Relaxed structures from a DFT study of Li on Ta's site at the top of the slip by 1/2[1-11] on (110) in Ta (Im-3m)

They can include metastable forms and reference structures, such as a clean host or a free molecule. Learned potentials proposed many of the starting structures, and made any amorphous part.

A guest at one site (LiTa107), relaxed in r2SCAN with the slip held:
108
Lattice="7.6326 -5.3971 0 1.9081 10.7941 0 -1.4311 0 21.1746" pbc="T T T"
Ta 5.723 -4.044 1.099
Ta 1.91 -1.354 1.097
Ta 4.771 -1.349 1.092
Ta 7.63 -1.348 1.097
Ta 0.955 1.35 1.092
Ta 3.819 1.347 1.095
Ta 6.681 1.351 1.096
Ta 2.861 4.046 1.097
Ta 5.722 4.049 1.093
Ta 8.587 4.05 1.091
Ta 1.91 6.746 1.097
Ta 4.769 6.744 1.093
Ta 3.817 -2.7 3.421
Ta 6.693 -2.7 3.443
Ta 0.001 -0.001 3.435
Ta 2.858 0.008 3.437
Ta 5.724 -0.003 3.444
Ta 1.912 2.702 3.434
Ta 4.769 2.699 3.439
Ta 7.627 2.698 3.432
Ta 0.953 5.399 3.445
Ta 3.815 5.401 3.445
Ta 6.683 5.388 3.438
Ta 2.851 8.097 3.442
Ta 5.715 -4.032 5.741
Ta 1.922 -1.366 5.739
Ta 0.969 1.341 5.745
Ta 8.573 4.057 5.745
Ta 4.776 -1.353 5.768
Ta 7.635 -1.361 5.769
Ta 3.817 1.345 5.763
Ta 6.676 1.346 5.759
Ta 2.861 4.052 5.757
Ta 5.724 4.051 5.762
Ta 4.764 6.749 5.769
Ta 1.904 6.759 5.768
Li 0.006 -0.012 8.036
Ta 3.817 -2.697 8.109
Ta 6.709 -2.749 8.096
Ta 2.865 0.001 8.073
Ta 5.71 -0.039 8.12
Ta 1.937 2.721 8.101
Ta 4.77 2.701 8.098
Ta 7.603 2.684 8.102
Ta 0.951 5.399 8.112
Ta 3.827 5.439 8.119
Ta 6.675 5.401 8.071
Ta 2.833 8.137 8.09
Ta 5.267 -2.723 10.568
Ta 1.416 0.035 10.556
Ta 4.262 -0.004 10.578
Ta 7.146 -0.014 10.59
Ta 0.493 2.73 10.596
Ta 3.345 2.715 10.593
Ta 6.198 2.676 10.592
Ta 2.398 5.403 10.589
Ta 5.28 5.402 10.576
Ta 8.116 5.368 10.556
Ta 1.418 8.061 10.592
Ta 4.273 8.13 10.565
Ta 3.338 -1.354 12.93
Ta 6.196 -1.353 12.931
Ta -0.489 1.342 12.91
Ta 2.374 1.342 12.913
Ta 5.238 1.344 12.926
Ta 1.433 4.051 12.931
Ta 4.304 4.054 12.924
Ta 7.165 4.054 12.911
Ta 0.476 6.743 12.931
Ta 3.343 6.752 12.928
Ta 6.204 6.751 12.929
Ta 2.396 9.448 12.909
Ta 5.25 -2.701 15.242
Ta 1.427 -0.001 15.244
Ta 4.292 -0.002 15.245
Ta 7.156 -0.002 15.25
Ta 0.478 2.694 15.243
Ta 3.341 2.699 15.246
Ta 6.2 2.699 15.244
Ta 2.386 5.399 15.248
Ta 5.249 5.398 15.244
Ta 8.113 5.399 15.244
Ta 1.43 8.098 15.243
Ta 4.29 8.098 15.242
Ta 3.342 -1.35 17.588
Ta 6.204 -1.349 17.591
Ta -0.474 1.35 17.588
Ta 2.388 1.35 17.59
Ta 5.249 1.35 17.591
Ta 1.43 4.047 17.592
Ta 4.289 4.048 17.589
Ta 7.151 4.047 17.589
Ta 0.476 6.747 17.592
Ta 3.338 6.748 17.59
Ta 6.203 6.747 17.588
Ta 2.384 9.443 17.586
Ta 5.248 -2.7 19.932
Ta 1.429 -0.001 19.927
Ta 4.294 0 19.933
Ta 7.156 0 19.928
Ta 0.479 2.698 19.927
Ta 3.34 2.698 19.926
Ta 6.2 2.699 19.927
Ta 2.384 5.397 19.932
Ta 5.25 5.398 19.927
Ta 8.108 5.397 19.926
Ta 1.431 8.098 19.93
Ta 4.293 8.096 19.927

A guest at one site (LiTa107), relaxed in r2SCAN with the slip held:
108
Lattice="7.6326 -5.3971 0 1.9081 10.7941 0 -1.4311 0 21.1746" pbc="T T T"
Ta 5.729 -4.057 1.099
Ta 1.897 -1.35 1.1
Ta 4.768 -1.351 1.071
Ta 7.642 -1.347 1.099
Ta 6.679 1.348 1.096
Ta 0.955 1.351 1.104
Ta 3.812 1.358 1.097
Ta 2.862 4.045 1.098
Ta 5.725 4.049 1.101
Ta 8.588 4.05 1.098
Ta 1.909 6.745 1.102
Ta 4.771 6.748 1.098
Ta 3.815 -2.704 3.447
Ta 6.663 -2.686 3.406
Ta 0.007 0.004 3.434
Ta 2.879 -0.013 3.406
Ta 5.724 0.005 3.447
Ta 1.905 2.693 3.433
Ta 4.763 2.695 3.442
Ta 7.634 2.701 3.435
Ta 0.949 5.389 3.445
Ta 3.814 5.395 3.434
Ta 6.686 5.404 3.444
Ta 2.865 8.102 3.445
Ta 5.739 -4.038 5.746
Ta 3.803 1.342 5.743
Ta 7.626 -1.372 5.751
Ta 1.913 -1.327 5.75
Ta 4.769 -1.35 5.753
Ta 6.669 1.335 5.752
Li 0.953 1.353 5.754
Ta 5.725 4.047 5.753
Ta 8.574 4.027 5.757
Ta 2.875 4.067 5.757
Ta 1.909 6.745 5.753
Ta 4.781 6.759 5.751
Ta 3.812 -2.702 8.084
Ta 6.661 -2.692 8.121
Ta 0.006 -0.016 8.074
Ta 2.879 -0.008 8.117
Ta 5.732 0.004 8.083
Ta 1.901 2.712 8.077
Ta 4.758 2.687 8.088
Ta 7.634 2.71 8.097
Ta 0.95 5.397 8.093
Ta 3.815 5.388 8.098
Ta 6.687 5.407 8.087
Ta 2.869 8.099 8.091
Ta 5.246 -2.697 10.59
Ta 1.42 -0.006 10.566
Ta 4.296 0.002 10.585
Ta 7.155 0.004 10.576
Ta 0.486 2.702 10.569
Ta 3.333 2.692 10.573
Ta 6.199 2.701 10.571
Ta 2.386 5.392 10.581
Ta 5.251 5.398 10.574
Ta 8.114 5.404 10.571
Ta 1.431 8.095 10.58
Ta 4.293 8.092 10.575
Ta 3.339 -1.35 12.928
Ta 6.203 -1.346 12.928
Ta 2.382 1.345 12.927
Ta -0.475 1.352 12.927
Ta 5.244 1.353 12.923
Ta 1.433 4.044 12.927
Ta 4.292 4.05 12.928
Ta 7.156 4.046 12.926
Ta 0.479 6.745 12.926
Ta 3.339 6.747 12.926
Ta 6.206 6.745 12.924
Ta 2.382 9.446 12.925
Ta 5.247 -2.697 15.245
Ta 1.43 -0.002 15.244
Ta 4.292 0.001 15.245
Ta 7.158 0.001 15.247
Ta 0.479 2.698 15.249
Ta 3.341 2.699 15.246
Ta 6.202 2.698 15.249
Ta 2.387 5.397 15.25
Ta 5.247 5.397 15.247
Ta 8.108 5.398 15.247
Ta 1.429 8.094 15.248
Ta 4.292 8.095 15.247
Ta 6.204 -1.352 17.593
Ta 3.338 -1.349 17.589
Ta -0.479 1.349 17.592
Ta 2.383 1.349 17.591
Ta 5.251 1.349 17.594
Ta 1.436 4.048 17.592
Ta 4.294 4.049 17.588
Ta 7.154 4.047 17.591
Ta 0.478 6.745 17.588
Ta 3.338 6.747 17.593
Ta 6.203 6.748 17.591
Ta 2.382 9.447 17.594
Ta 5.245 -2.695 19.937
Ta 1.434 -0.004 19.937
Ta 4.295 0.001 19.925
Ta 7.154 -0.002 19.932
Ta 0.478 2.694 19.929
Ta 3.343 2.698 19.931
Ta 6.203 2.699 19.934
Ta 2.385 5.395 19.935
Ta 5.246 5.399 19.932
Ta 8.11 5.401 19.93
Ta 1.43 8.097 19.933
Ta 4.29 8.095 19.925

A guest at one site (LiTa107), relaxed in r2SCAN with the slip held:
108
Lattice="7.6326 -5.3971 0 1.9081 10.7941 0 -1.4311 0 21.1746" pbc="T T T"
Ta 5.71 -4.034 1.067
Ta 1.925 -1.364 1.068
Ta 7.627 -1.357 1.103
Ta 4.771 -1.346 1.105
Ta 0.954 1.346 1.103
Ta 3.808 1.343 1.102
Ta 6.679 1.35 1.088
Ta 2.861 4.047 1.089
Ta 5.732 4.055 1.103
Ta 8.587 4.052 1.101
Ta 4.77 6.742 1.105
Ta 1.912 6.754 1.102
Ta 3.817 -2.698 3.427
Ta 6.681 -2.711 3.431
Li 0.001 -0.004 3.418
Ta 2.843 -0.004 3.43
Ta 5.712 -0.011 3.432
Ta 1.931 2.732 3.433
Ta 4.771 2.698 3.435
Ta 7.609 2.668 3.433
Ta 0.954 5.398 3.434
Ta 3.828 5.408 3.43
Ta 6.696 5.402 3.431
Ta 2.86 8.109 3.429
Ta 7.632 -1.357 5.741
Ta 4.775 -1.346 5.734
Ta 0.949 1.334 5.731
Ta 3.81 1.342 5.743
Ta 5.731 4.052 5.743
Ta 8.588 4.063 5.733
Ta 4.768 6.742 5.733
Ta 1.91 6.756 5.741
Ta 5.706 -4.03 5.765
Ta 1.926 -1.367 5.768
Ta 6.681 1.35 5.754
Ta 2.861 4.048 5.754
Ta 3.818 -2.7 8.106
Ta 6.687 -2.7 8.094
Ta 0 0.001 8.084
Ta 2.86 -0.004 8.091
Ta 5.725 0 8.094
Ta 1.907 2.69 8.09
Ta 4.769 2.698 8.089
Ta 7.632 2.709 8.091
Ta 0.954 5.398 8.089
Ta 3.814 5.397 8.093
Ta 6.683 5.399 8.088
Ta 2.855 8.099 8.095
Ta 5.25 -2.7 10.578
Ta 1.425 0.001 10.577
Ta 4.29 -0.001 10.578
Ta 7.155 0.002 10.58
Ta 0.479 2.701 10.576
Ta 3.339 2.702 10.577
Ta 6.2 2.695 10.577
Ta 2.387 5.399 10.58
Ta 5.25 5.396 10.576
Ta 8.115 5.395 10.575
Ta 1.429 8.094 10.577
Ta 4.293 8.097 10.579
Ta 3.341 -1.348 12.93
Ta 6.202 -1.349 12.932
Ta -0.475 1.349 12.929
Ta 2.387 1.349 12.928
Ta 5.249 1.349 12.931
Ta 1.431 4.046 12.931
Ta 4.291 4.049 12.93
Ta 7.153 4.049 12.93
Ta 0.476 6.746 12.93
Ta 3.339 6.746 12.93
Ta 6.199 6.746 12.928
Ta 2.386 9.444 12.926
Ta 1.43 0.001 15.249
Ta 7.156 0 15.247
Ta 3.34 2.698 15.246
Ta 6.2 2.698 15.25
Ta 5.248 5.398 15.249
Ta 8.107 5.398 15.249
Ta 4.292 8.096 15.246
Ta 5.25 -2.701 15.252
Ta 4.297 0 15.251
Ta 0.481 2.698 15.25
Ta 2.383 5.395 15.25
Ta 1.428 8.098 15.251
Ta 3.341 -1.349 17.589
Ta 6.201 -1.35 17.597
Ta -0.478 1.345 17.593
Ta 2.388 1.348 17.595
Ta 5.248 1.35 17.597
Ta 1.431 4.045 17.598
Ta 4.291 4.049 17.595
Ta 7.155 4.052 17.593
Ta 0.477 6.746 17.595
Ta 3.338 6.748 17.588
Ta 6.199 6.75 17.599
Ta 2.388 9.442 17.599
Ta 5.259 -2.699 19.937
Ta 1.426 0.008 19.936
Ta 4.292 -0.001 19.934
Ta 7.155 0.001 19.941
Ta 0.476 2.694 19.938
Ta 3.338 2.699 19.94
Ta 6.203 2.703 19.937
Ta 2.386 5.399 19.934
Ta 5.254 5.388 19.937
Ta 8.11 5.397 19.944
Ta 1.42 8.096 19.936
Ta 4.293 8.094 19.914

A guest at one site (LiTa107), relaxed in r2SCAN with the slip held:
108
Lattice="7.6326 -5.3971 0 1.9081 10.7941 0 -1.4311 0 21.1746" pbc="T T T"
Ta 5.74 -4.038 1.09
Ta 7.63 -1.363 1.089
Ta 1.911 -1.338 1.088
Ta 4.77 -1.348 1.092
Ta 3.801 1.342 1.087
Ta 6.671 1.339 1.09
Li 0.953 1.35 1.098
Ta 5.725 4.048 1.089
Ta 8.568 4.018 1.089
Ta 2.882 4.076 1.09
Ta 1.908 6.745 1.088
Ta 4.779 6.755 1.09
Ta 3.815 -2.703 3.416
Ta -0.002 -0.001 3.423
Ta 5.726 0.005 3.416
Ta 1.909 2.698 3.425
Ta 4.764 2.693 3.418
Ta 7.635 2.7 3.432
Ta 0.949 5.39 3.418
Ta 3.815 5.396 3.431
Ta 6.686 5.402 3.42
Ta 2.868 8.103 3.418
Ta 6.662 -2.687 3.457
Ta 2.876 -0.011 3.455
Ta 5.729 -4.059 5.743
Ta 7.64 -1.351 5.745
Ta 1.901 -1.348 5.745
Ta 6.678 1.348 5.743
Ta 0.953 1.35 5.732
Ta 3.812 1.362 5.741
Ta 2.859 4.046 5.746
Ta 5.725 4.048 5.739
Ta 8.59 4.049 5.745
Ta 1.908 6.746 5.737
Ta 4.772 6.746 5.743
Ta 4.77 -1.348 5.759
Ta 3.815 -2.699 8.098
Ta 6.678 -2.699 8.093
Ta 0.006 0.002 8.094
Ta 2.867 0.001 8.09
Ta 5.724 -0.004 8.1
Ta 1.905 2.699 8.096
Ta 4.77 2.7 8.093
Ta 7.633 2.7 8.094
Ta 0.951 5.398 8.093
Ta 3.814 5.398 8.094
Ta 6.679 5.394 8.093
Ta 2.863 8.097 8.092
Ta 5.246 -2.698 10.581
Ta 1.432 -0.001 10.578
Ta 4.293 -0.001 10.581
Ta 7.158 0.001 10.582
Ta 0.477 2.698 10.582
Ta 3.342 2.698 10.581
Ta 6.204 2.701 10.582
Ta 2.386 5.396 10.583
Ta 5.246 5.396 10.58
Ta 8.108 5.399 10.582
Ta 1.43 8.095 10.583
Ta 4.291 8.094 10.579
Ta 6.205 -1.352 12.934
Ta 3.338 -1.349 12.928
Ta -0.478 1.35 12.933
Ta 2.384 1.348 12.932
Ta 5.251 1.349 12.934
Ta 1.436 4.048 12.932
Ta 4.293 4.048 12.927
Ta 7.153 4.047 12.931
Ta 0.477 6.745 12.928
Ta 3.336 6.747 12.932
Ta 6.201 6.749 12.933
Ta 2.382 9.448 12.932
Ta 4.295 0.001 15.245
Ta 4.291 8.096 15.246
Ta 5.243 -2.696 15.258
Ta 1.433 -0.004 15.256
Ta 7.156 0 15.253
Ta 0.476 2.694 15.251
Ta 3.343 2.699 15.252
Ta 6.204 2.699 15.254
Ta 2.385 5.395 15.255
Ta 5.245 5.398 15.251
Ta 8.109 5.401 15.251
Ta 1.431 8.095 15.252
Ta 3.339 -1.349 17.576
Ta 6.211 -1.348 17.599
Ta -0.476 1.349 17.607
Ta 5.245 1.35 17.597
Ta 2.381 1.359 17.599
Ta 1.428 4.042 17.599
Ta 4.293 4.049 17.602
Ta 7.159 4.052 17.599
Ta 0.477 6.746 17.602
Ta 3.341 6.747 17.597
Ta 6.206 6.736 17.598
Ta 2.376 9.444 17.598
Ta 5.228 -2.684 19.903
Ta 1.454 -0.016 19.903
Ta 4.295 0.006 19.943
Ta 7.148 -0.008 19.939
Ta 0.473 2.693 19.94
Ta 3.331 2.693 19.939
Ta 6.203 2.703 19.925
Ta 2.382 5.394 19.925
Ta 5.256 5.404 19.94
Ta 8.116 5.402 19.938
Ta 1.436 8.104 19.938
Ta 4.291 8.089 19.944

A guest at one site (LiTa107), relaxed in r2SCAN with the slip held:
108
Lattice="7.6326 -5.3971 0 1.9081 10.7941 0 -1.4311 0 21.1746" pbc="T T T"
Ta 5.724 -4.052 1.076
Ta 4.788 -1.365 1.113
Ta 1.908 -1.344 1.077
Ta 7.635 -1.344 1.074
Ta 3.814 1.343 1.079
Ta 6.671 1.341 1.079
Ta 0.935 1.367 1.113
Ta 2.86 4.04 1.079
Ta 5.723 4.042 1.091
Ta 8.593 4.054 1.08
Ta 1.911 6.751 1.091
Ta 4.775 6.755 1.078
Ta 3.808 -2.698 3.424
Ta 6.68 -2.698 3.447
Ta 0.003 -0.006 3.424
Ta 2.862 -0.001 3.416
Ta 5.72 0.007 3.423
Ta 1.917 2.698 3.424
Ta 4.767 2.695 3.423
Ta 7.633 2.698 3.423
Ta 0.954 5.398 3.425
Ta 3.816 5.397 3.42
Ta 6.678 5.396 3.426
Ta 2.865 8.1 3.422
Ta 4.774 -1.353 5.741
Ta 1.909 -1.344 5.746
Ta 3.815 1.345 5.748
Ta 6.681 1.346 5.746
Ta 0.95 1.353 5.742
Ta 2.863 4.047 5.744
Ta 5.723 4.045 5.744
Ta 8.584 4.05 5.747
Ta 4.771 6.748 5.745
Ta 1.91 6.751 5.744
Ta 5.721 -4.051 5.752
Ta 7.636 -1.348 5.752
Ta 3.815 -2.697 8.095
Ta 6.68 -2.698 8.099
Ta 0 0.003 8.096
Ta 2.865 0.002 8.099
Ta 5.725 -0.001 8.095
Ta 1.909 2.699 8.097
Ta 4.77 2.696 8.097
Ta 7.632 2.696 8.1
Ta 0.957 5.396 8.095
Ta 3.815 5.397 8.1
Ta 6.675 5.395 8.097
Ta 2.859 8.098 8.098
Ta 5.246 -2.699 10.582
Ta 1.428 -0.002 10.581
Ta 4.293 -0.003 10.584
Ta 7.159 0.002 10.583
Ta 0.479 2.697 10.585
Ta 3.342 2.696 10.582
Ta 6.202 2.701 10.581
Ta 2.386 5.397 10.58
Ta 5.244 5.398 10.586
Ta 8.109 5.398 10.585
Ta 1.431 8.099 10.584
Ta 4.292 8.095 10.583
Ta 3.343 -1.353 12.939
Ta 6.205 -1.346 12.928
Ta 2.384 1.344 12.934
Ta 5.25 1.347 12.933
Ta -0.48 1.353 12.939
Ta 1.43 4.046 12.935
Ta 4.292 4.043 12.936
Ta 7.153 4.051 12.934
Ta 0.478 6.749 12.936
Ta 3.338 6.747 12.936
Ta 6.198 6.746 12.928
Ta 2.387 9.449 12.933
Ta 5.246 -2.699 15.233
Ta 1.432 0.001 15.264
Ta 4.29 0.006 15.256
Ta 7.156 0.001 15.254
Ta 0.485 2.698 15.256
Ta 3.337 2.694 15.258
Ta 6.201 2.699 15.257
Ta 2.385 5.397 15.261
Ta 5.248 5.396 15.255
Ta 8.114 5.39 15.257
Ta 1.434 8.1 15.257
Ta 4.285 8.097 15.256
Ta 3.359 -1.367 17.567
Ta 6.202 -1.345 17.604
Ta 2.385 1.344 17.603
Ta 5.241 1.343 17.6
Ta -0.495 1.365 17.567
Ta 1.426 4.039 17.602
Ta 4.291 4.043 17.589
Ta 7.163 4.056 17.601
Ta 6.199 6.741 17.606
Ta 0.479 6.752 17.589
Ta 3.342 6.754 17.601
Ta 2.387 9.451 17.601
Ta 5.247 -2.699 19.927
Li 1.431 0 19.927
Ta 4.278 -0.009 19.925
Ta 7.148 -0.01 19.926
Ta 0.475 2.688 19.929
Ta 3.36 2.724 19.927
Ta 6.201 2.699 19.927
Ta 2.385 5.397 19.927
Ta 5.255 5.407 19.929
Ta 8.125 5.406 19.93
Ta 1.411 8.07 19.928
Ta 4.296 8.106 19.926
